Relaxed structures: amorphous Si71Ca29 oxynitride with 18% N

A learned potential made each cell by melting and quenching, and DFT then relaxed it at 0 K.

A cell of the glass, with its volume free (Ca11N10O48Si26), relaxed in r2SCAN+rVV10:
95
Lattice="10.8739 0 0 0 10.8739 0 0 0 10.8739" pbc="T T T"
O 6.089 7.48 0.263
Si 9.296 0.919 0.449
N 8.815 10.197 0.414
O 3.252 7.867 0.495
Si 2.916 0.495 0.578
O 7.872 1.775 0.645
O 1.839 10.14 0.88
Ca 6.377 9.78 0.979
O 0.291 3.781 1.133
O 7.117 4.113 1.231
Si 9.471 8.523 1.196
O 4.161 10.364 1.16
N 2.481 1.997 1.254
O 5.243 2.258 1.419
Si 3.029 9.129 1.473
N 10.543 1.174 1.597
Si 6.856 2.597 1.75
Ca 9.228 5.059 1.694
Si 0.825 2.437 1.804
O 10.378 7.146 1.846
N 3.568 4.516 1.901
Si 3.839 2.873 2.017
Ca 5.756 6.058 1.961
O 8.029 8.151 1.958
O 10.219 9.46 2.356
O 1.674 6.209 2.84
Si 10.557 0.047 2.887
O 5.871 8.389 3.114
N 3.081 8.895 3.172
O 7.545 10.315 3.243
N 7.234 2.186 3.306
Si 3.055 5.388 3.31
Si 0.301 6.915 3.274
O 0.98 2.544 3.435
Si 7.474 8.704 3.374
O 7.655 5.688 3.51
O 3.681 2.424 3.611
O 1.097 10.716 3.682
Si 7.902 0.853 4.029
N 4.399 6.104 3.992
Si 4.632 9.11 4.008
O 9.585 0.646 4.073
O 4.973 10.63 4.093
O 10.102 6.089 4.227
O 0.666 8.149 4.273
Si 1.804 9.321 4.254
Si 2.268 2.899 4.376
O 2.349 4.48 4.523
O 8.237 8.035 4.616
Si 8.527 6.396 4.668
Ca 6.525 4.156 4.799
Ca 4.504 1.263 5.498
O 4.586 8.388 5.454
O 7.546 0.7 5.628
Si 4.328 6.742 5.589
O 2.266 2.122 5.743
O 8.276 3.217 5.829
O 2.026 9.678 5.804
Ca 0.62 0.747 5.864
O 8.115 5.922 6.154
O 2.867 6.561 6.329
O 5.28 3.15 6.453
Si 8.222 1.859 6.592
N 5.457 6.012 6.606
Ca 0.967 7.457 7.095
O 9.687 1.391 7.173
Si 6.925 5.94 7.334
Ca 3.52 4.775 7.523
O 3.995 0.991 7.592
Si 6.084 3.039 7.818
Ca 2.928 9.984 7.914
O 7.276 1.911 7.955
O 0.859 0.228 8.135
O 6.93 4.417 8.119
O 10.173 6.585 8.178
Si 10.232 0.559 8.494
O 9.29 10.101 8.527
N 7.419 6.899 8.676
Si 3.69 1.932 8.846
O 2.605 3.101 8.914
O 2.119 8.215 8.934
O 4.718 8.085 9.045
O 5.133 2.772 9.12
Si 9.112 6.605 9.36
O 3.263 5.882 9.551
Si 6.264 7.808 9.581
O 6.956 9.348 9.579
Si 3.303 7.471 9.711
O 9.815 1.465 9.833
Si 8.597 9.404 9.803
O 3.37 0.717 9.933
Ca 8.058 3.484 9.893
O 9.113 5.289 10.316
N 9.303 7.98 10.406
Ca 2.131 4.429 10.749

A cell of the glass, with its volume free (Ca11N12O51Si29), relaxed in r2SCAN+rVV10:
103
Lattice="11.2001 0 0 0 11.2001 0 0 0 11.2001" pbc="T T T"
O 2.194 1.547 0.008
O 3.788 6.444 0.009
O 10.239 9.009 0.059
O 3.414 9.525 0.228
N 2.256 4.14 0.439
O 9.263 5.388 0.505
O 8.808 2.682 0.565
Si 0.3 9.917 0.666
Si 6.323 10.942 0.806
O 5.089 0.798 1.148
Si 2.94 5.531 1.134
Ca 10.865 6.723 1.076
N 7.854 0.321 1.22
Si 2.082 2.594 1.22
O 10.945 0.031 1.393
O 1.296 9.056 1.585
O 6.146 9.608 1.664
Si 8.302 1.805 1.813
Ca 5.5 7.567 1.762
Si 2.907 9.556 1.814
O 1.781 6.311 1.911
O 4.254 5.204 2.091
O 3.422 2.508 2.176
O 0.869 2.207 2.298
Si 4.08 1.037 2.395
O 7.085 2.644 2.493
Ca 8.349 9.572 2.517
N 3.01 11.01 2.603
Si 11.032 1.035 2.718
O 3.633 8.418 2.712
O 9.547 1.65 2.887
O 7.216 7.833 3.188
O 10.381 8.888 3.391
O 5.108 1.172 3.701
Si 4.531 5 3.677
Si 6.239 2.379 3.825
Ca 2.107 7.221 3.891
O 0.032 0.126 4.104
O 5.422 3.749 4.113
O 5.266 6.385 4.077
O 3.056 5.082 4.367
Si 0.126 9.662 4.433
Si 6.55 7.319 4.54
Ca 3.997 10.179 4.532
O 1.644 9.223 4.655
O 7.358 1.922 4.904
O 7.676 6.259 5.098
N 5.863 8.485 5.576
Si 2.707 5.111 6.003
O 10.617 9.414 6.004
N 1.32 4.217 6.203
O 6.627 11.005 6.248
Si 6.974 1.394 6.405
O 2.519 6.706 6.378
O 5.471 2.025 6.482
Si 8.153 5.885 6.57
O 3.479 10.697 6.647
N 4.179 4.545 6.699
Si 6.679 9.45 6.663
O 8.642 4.387 6.78
O 9.454 6.893 6.87
O 8.273 9.236 6.936
Ca 10.33 0.627 6.966
Si 9.686 8.503 6.997
Ca 3.865 8.416 7.253
Si 4.636 3.019 7.401
O 6.761 6.118 7.435
N 8.119 1.74 7.557
Si 0.728 3.643 7.582
Si 2.826 0.458 7.74
O 1.245 0.717 7.743
Si 5.347 5.331 7.701
N 10.558 2.792 7.872
Si 8.908 3.221 7.926
O 3.513 1.993 8.024
O 5.973 9.174 8.138
Ca 1.134 6.874 8.407
N 5.679 3.856 8.467
O 10.368 8.611 8.514
O 4.545 6.442 8.633
O 1.593 4.205 8.87
O 2.501 8.49 9.05
O 3.245 10.982 9.214
O 9.768 11.009 9.436
N 8.37 3.838 9.488
Si 6.475 9.28 9.716
Si 9.593 9.444 9.749
O 8.081 8.877 9.789
Ca 0.385 1.335 9.896
Si 6.659 3.91 9.869
Ca 7.945 1.188 10.049
Si 2.596 9.736 10.044
Si 5.048 6.523 10.196
N 6.168 10.785 10.311
Ca 4.354 1.48 10.35
Si 1.027 4.481 10.449
O 0.754 6.087 10.402
O 5.738 7.972 10.45
O 6.157 5.38 10.508
O 1.089 10.27 10.483
O 6.234 2.618 10.68
N 10.981 3.446 10.69
Si 9.427 3.988 10.958

A cell of the glass, with its volume free (Ca11N10O48Si26), relaxed in r2SCAN+rVV10:
95
Lattice="10.9208 0 0 0 10.9208 0 0 0 10.9208" pbc="T T T"
O 10.531 1.22 0.129
O 4.819 5.573 0.147
Si 6.893 0.106 0.416
Si 9.742 4.595 0.415
Ca 1.89 0.974 0.535
Si 7.731 6.979 0.728
Ca 1.908 8.467 0.679
O 8.959 3.283 0.764
Si 9.385 1.742 1.107
O 3.437 3.486 1.133
N 1.88 6.006 1.112
O 7.903 1.077 1.166
O 3.319 10.27 1.218
O 4.45 7.913 1.348
O 8.863 7.913 1.416
O 6.118 10.036 1.466
Si 5.066 6.401 1.572
O 10.256 5.317 1.738
N 6.74 6.301 1.922
Si 4.576 9.54 1.864
Si 0.715 6.064 2.258
O 0.292 7.68 2.477
O 10.048 1.684 2.572
O 5.551 3.212 2.602
Si 4.103 3.918 2.567
O 4.274 5.551 2.713
Si 9.619 7.896 2.859
O 4.525 9.67 3.436
O 9.463 9.389 3.487
Si 7.276 6.203 3.594
N 9.002 6.479 3.658
O 3.206 3.476 3.832
O 0.682 5.527 3.821
N 7.599 1.868 3.89
Si 6.531 3.098 3.94
Si 9.234 2.063 3.96
Ca 6.622 9.806 4.134
O 9.755 3.623 4.174
O 6.976 4.703 4.203
Si 10.021 5.202 4.301
O 6.579 7.42 4.359
O 9.891 0.886 4.917
Si 9.708 10.187 4.954
Ca 3.473 10.783 5.045
O 5.399 2.774 5.132
Si 3.797 3.092 5.333
O 0.239 9.666 5.461
O 8.376 9.764 5.731
O 2.919 1.914 5.931
O 9.854 5.554 5.859
Ca 2.916 6.346 5.902
N 2.691 8.701 6.087
N 5.324 9.887 6.152
O 3.814 4.319 6.397
Ca 7.003 7.757 6.518
O 7.949 2.964 6.606
Si 1.254 9.289 6.669
Si 4.221 8.896 6.905
Ca 7.143 0.297 7.089
O 1.271 5.402 7.108
O 4.728 7.326 7.117
Si 10.632 5.13 7.191
Ca 6.054 3.806 7.271
O 10.501 3.501 7.482
O 1.637 10.658 7.547
O 0.315 8.344 7.636
Ca 2.093 3.318 7.71
Si 9.007 2.769 7.77
O 5.606 1.691 7.963
O 9.139 1.25 8.205
O 7.313 9.128 8.168
O 6.928 5.84 8.296
N 9.744 6.093 8.336
O 3.776 9.354 8.545
Si 10.602 7.481 8.834
Si 2.56 10.433 8.946
O 8.446 3.794 9
Si 8.31 5.41 8.978
O 3.314 1.045 9.295
Ca 5.089 7.137 9.271
Si 4.89 1.622 9.361
Ca 10.31 10.736 9.366
N 2.65 4.743 9.626
O 9.522 8.462 9.577
Si 7.866 8.826 9.607
O 4.811 3.205 9.83
O 0.89 7.001 9.833
N 1.482 10.112 10.135
O 0.098 4.521 10.362
N 6.941 7.732 10.441
O 7.958 10.263 10.377
O 5.702 0.804 10.498
Si 1.435 5.531 10.473
Si 3.865 4.259 10.636
O 8.556 5.681 10.719

A cell of the glass, with its volume free (Ca12N12O52Si29), relaxed in r2SCAN+rVV10:
105
Lattice="11.3146 0 0 0 11.3146 0 0 0 11.3146" pbc="T T T"
Si 10.131 3.074 0.038
O 1.748 5.135 0.123
Ca 6.639 5.604 0.204
O 0.418 2.796 0.402
O 3.146 7.445 0.443
Ca 2.713 0.359 0.585
O 5.757 3.279 0.562
O 7.849 9.596 0.64
O 8.482 6.934 0.683
Si 6.1 1.73 1.007
O 4.315 9.831 1.089
O 1.728 9.508 1.218
Ca 10.473 6.102 1.429
O 10.246 9.293 1.381
O 9.218 0.368 1.511
O 9.389 2.969 1.501
Si 3.206 8.724 1.484
O 4.695 1.223 1.724
Si 8.89 10.097 1.848
O 7.145 1.87 2.217
Si 0.378 9.116 2.161
Si 8.766 1.738 2.348
O 0.565 7.567 2.538
O 2.557 0.633 2.866
O 3.557 8.369 3.017
Si 3.984 1.374 3.151
Ca 5.736 9.64 3.312
O 8.17 10.043 3.255
O 9.798 5.574 3.505
N 0.38 10.135 3.48
O 3.797 2.888 3.684
Si 1.337 0.099 3.89
O 9.075 1.844 3.89
O 4.914 0.544 4.228
N 0.483 1.351 4.531
Ca 1.9 8.215 4.485
Ca 8.126 3.948 4.636
Si 9.934 6.487 4.789
O 8.908 7.739 4.86
Ca 9.662 11.223 4.851
O 6.491 2.609 5.047
O 2.347 10.802 5.111
Si 3.625 3.442 5.22
N 6.761 6.134 5.337
O 6.438 8.86 5.264
O 0.033 7.096 5.393
Si 5.533 1.471 5.491
O 2.034 3.598 5.493
O 4.327 4.83 5.518
Si 7.441 7.626 5.593
Si 0.902 2.437 5.658
O 9.536 5.402 6.023
O 4.162 2.183 6.169
O 10.932 3.201 6.307
Si 5.552 5.592 6.339
O 6.096 0.359 6.531
Si 1.787 11.227 6.559
O 8.798 0.596 6.894
N 2.12 7.72 6.893
O 0.407 10.446 6.888
O 1.462 1.498 6.964
Si 10.465 4.573 7.045
Si 0.531 7.244 6.994
O 4.729 6.73 7.24
O 7.888 8.042 7.237
O 6.26 4.495 7.317
Ca 5.853 9.331 7.355
Si 7.356 0.662 7.598
N 0.401 5.596 7.583
O 3.012 10.919 7.551
N 10.677 8.221 7.904
Si 3.377 7.381 7.992
Ca 10.42 1.64 8.24
O 7.184 2.172 8.188
O 9.566 3.892 8.206
Si 9.057 7.805 8.378
Si 11.306 9.77 8.37
Ca 3.245 1.869 8.644
Si 6.391 3.538 8.607
Si 1.516 5.076 8.716
O 7.04 10.818 8.692
O 8.988 6.259 8.799
N 4.034 8.732 8.795
Si 2.971 9.996 8.942
O 10.392 10.827 9.108
N 1.374 3.535 9.226
N 2.668 6.231 9.201
O 1.399 9.632 9.203
N 4.918 3.245 9.28
Si 9.017 4.797 9.492
O 7.419 4.364 9.662
O 8.716 8.617 9.764
O 3.508 11.15 9.943
O 9.628 1.962 10.307
Ca 8.6 11.309 10.403
Ca 5.523 9.999 10.562
Si 4.46 3.523 10.844
N 9.93 4.666 10.849
O 6.38 7.781 10.754
Si 1.656 3.504 10.939
Si 2.994 6.095 10.918
Si 7.898 8.137 11.126
O 6.495 0.702 11.199
N 3.07 2.671 11.236
O 4.353 5.198 11.155

A cell of the glass, with its volume free (Ca12N12O52Si29), relaxed in r2SCAN+rVV10:
105
Lattice="11.1046 0 0 0 11.1046 0 0 0 11.1046" pbc="T T T"
Si 2.31 4.232 0.024
O 7.76 5.69 0.166
Si 1.931 9.893 0.225
Ca 9.645 4.186 0.349
N 0.455 9.157 0.272
O 8.313 2.45 0.388
O 9.075 10.11 0.409
N 3.006 2.812 0.61
N 6.65 8.972 0.73
Si 7.459 10.462 0.74
Si 4.69 2.506 0.775
O 2.181 5.554 1.046
O 4.383 0.883 1.098
Si 2.722 1.106 1.169
Si 10.347 9.633 1.35
O 2.518 10.481 1.636
O 3.408 7.9 1.788
Ca 4.818 9.711 2.017
O 7.122 0.075 2.116
O 4.59 5.515 2.068
O 9.953 5.286 2.233
Si 3.168 6.379 2.153
Ca 8.098 6.678 2.226
O 5.19 2.954 2.336
O 10.626 10.956 2.316
O 9.892 8.461 2.376
Ca 7.648 2.137 2.484
O 2.259 1.485 2.712
Si 5.477 4.496 2.942
O 0.183 3.159 2.995
N 7.13 4.627 3.063
Si 10.499 4.526 3.524
O 2.517 6.203 3.607
Si 1.269 2.236 3.782
Si 10.252 0.183 3.88
Ca 2.029 10.012 3.967
Si 10.061 8.347 4.087
O 4.285 10.418 4.13
O 9.025 1.184 4.152
O 0.491 0.918 4.419
Ca 4.33 1.938 4.423
N 8.639 7.508 4.395
O 9.296 3.948 4.461
O 4.871 4.37 4.5
N 0.574 8.051 4.513
Si 7.707 4.14 4.57
O 0.305 5.314 4.558
O 9.951 9.925 4.646
Si 1.361 6.55 4.741
O 5.972 6.739 4.655
O 7.123 2.567 4.786
O 2.233 2.941 4.802
O 6.404 9.171 5
Si 7.2 7.767 5.156
Si 4.875 9.549 5.377
Si 8.14 1.487 5.544
Si 5.53 5.454 5.602
O 3.939 8.241 5.698
N 7.134 4.865 5.998
O 7.337 0.312 6.149
O 2.362 10.764 6.129
N 1.995 6.428 6.282
O 4.01 1.864 6.583
O 9.082 2.224 6.682
O 4.872 10.471 6.737
Ca 2.539 3.911 6.782
Si 3.485 6.992 6.788
O 7.364 7.444 6.789
N 4.591 5.686 6.95
Si 3.552 0.371 6.955
Ca 1.322 8.878 6.981
Si 7.887 5.921 7.062
O 9.51 5.875 7.067
Ca 6.636 11.095 8.141
O 0.526 4.766 8.24
Si 10.616 6.054 8.221
N 3.196 7.851 8.246
Si 9.025 1.825 8.273
O 9.12 0.259 8.538
N 1.514 2.235 8.539
O 0.117 7.522 8.455
O 3.333 0.26 8.584
O 7.404 5.538 8.608
O 0.876 10.508 8.721
O 7.518 2.232 8.856
Si 1.807 0.677 9.032
O 9.988 2.872 9.122
Si 0.455 3.333 9.102
Ca 5.164 4.943 9.293
O 5.585 9.371 9.273
Si 4.172 8.488 9.375
Ca 10.093 9.589 9.388
O 9.769 5.88 9.675
O 7.854 7.856 9.672
O 2.997 4.924 9.841
Si 8.183 6.249 9.869
Ca 1.777 7.011 10.099
O 5.135 7.262 10.161
Si 6.404 8.339 10.349
Si 7.133 2.052 10.466
O 3.113 9.121 10.498
O 6.996 0.37 10.583
N 5.713 2.92 10.669
O 0.724 3.874 10.677
O 1.928 0.471 10.803
